Relaxed point defects in SiRuAlPd (P4/mmm)

Each is one defect in a periodic cell, named by the atoms that it adds and removes. Nearby atoms may have rearranged, and its site needn't be the most stable one. Unless it was free, the lattice is the bulk crystal's, which may come from another functional.

One interstitial He atom (Al20HePd20Ru20Si20), relaxed in r2SCAN with the lattice free:
81
Lattice="8.2638 -4.1319 0 4.1319 8.2638 0 0 0 14.0835" pbc="T T T"
Si 6.2 -2.07 0.014
Si 4.133 -0.004 0.014
Si 8.265 -0.005 0.014
Si 2.067 2.062 0.014
Si 6.198 2.062 0.014
Si 10.331 2.061 0.014
Si 4.133 4.127 0.014
Si 8.265 4.127 0.014
Si 6.199 6.194 0.014
Si 4.134 8.259 0.014
Ru 8.265 -2.071 1.429
Ru 2.068 -0.004 1.429
Ru 6.199 -0.004 1.429
Ru 4.133 2.062 1.429
Ru 8.265 2.062 1.429
Ru 2.067 4.127 1.429
Ru 6.199 4.128 1.429
Ru 10.331 4.127 1.429
Ru 4.133 6.193 1.429
Ru 8.266 6.193 1.429
Al 4.133 -0.004 2.92
Al 8.265 -0.004 2.92
Al 4.133 4.127 2.92
Al 8.265 4.127 2.919
Al 4.133 8.259 2.92
Al 6.199 -2.071 2.991
Al 2.067 2.062 2.997
Al 6.2 2.063 2.991
Al 10.33 2.062 2.991
Al 6.2 6.193 2.991
Pd 8.26 -2.071 4.568
Pd 2.068 -0.009 4.568
Pd 6.199 -0.004 4.572
Pd 4.138 2.063 4.568
Pd 8.262 2.063 4.574
Pd 2.066 4.132 4.568
Pd 6.201 4.131 4.574
Pd 10.33 4.124 4.574
Pd 4.133 6.193 4.572
Pd 8.268 6.192 4.574
Si 4.137 -0.008 5.902
Si 8.261 -0.001 5.902
Si 4.137 4.132 5.902
Si 8.265 4.127 5.904
Si 4.13 8.255 5.902
He 2.067 2.062 7.056
Si 4.137 -0.008 8.21
Si 8.261 -0.001 8.21
Si 4.137 4.132 8.21
Si 8.265 4.127 8.208
Si 4.13 8.255 8.21
Pd 8.26 -2.071 9.543
Pd 2.068 -0.009 9.543
Pd 6.199 -0.004 9.539
Pd 4.138 2.063 9.543
Pd 8.262 2.063 9.537
Pd 2.066 4.132 9.543
Pd 6.201 4.131 9.537
Pd 10.33 4.124 9.537
Pd 4.133 6.193 9.539
Pd 8.268 6.192 9.537
Al 6.199 -2.071 11.12
Al 2.067 2.062 11.115
Al 6.2 2.063 11.12
Al 10.33 2.062 11.12
Al 6.2 6.193 11.12
Al 4.133 -0.004 11.192
Al 8.265 -0.004 11.192
Al 4.133 4.127 11.192
Al 8.265 4.127 11.193
Al 4.133 8.259 11.192
Ru 8.265 -2.071 12.682
Ru 2.068 -0.004 12.682
Ru 6.199 -0.004 12.682
Ru 4.133 2.062 12.682
Ru 8.265 2.062 12.683
Ru 2.067 4.127 12.682
Ru 6.199 4.128 12.683
Ru 10.331 4.127 12.683
Ru 4.133 6.193 12.682
Ru 8.266 6.193 12.683
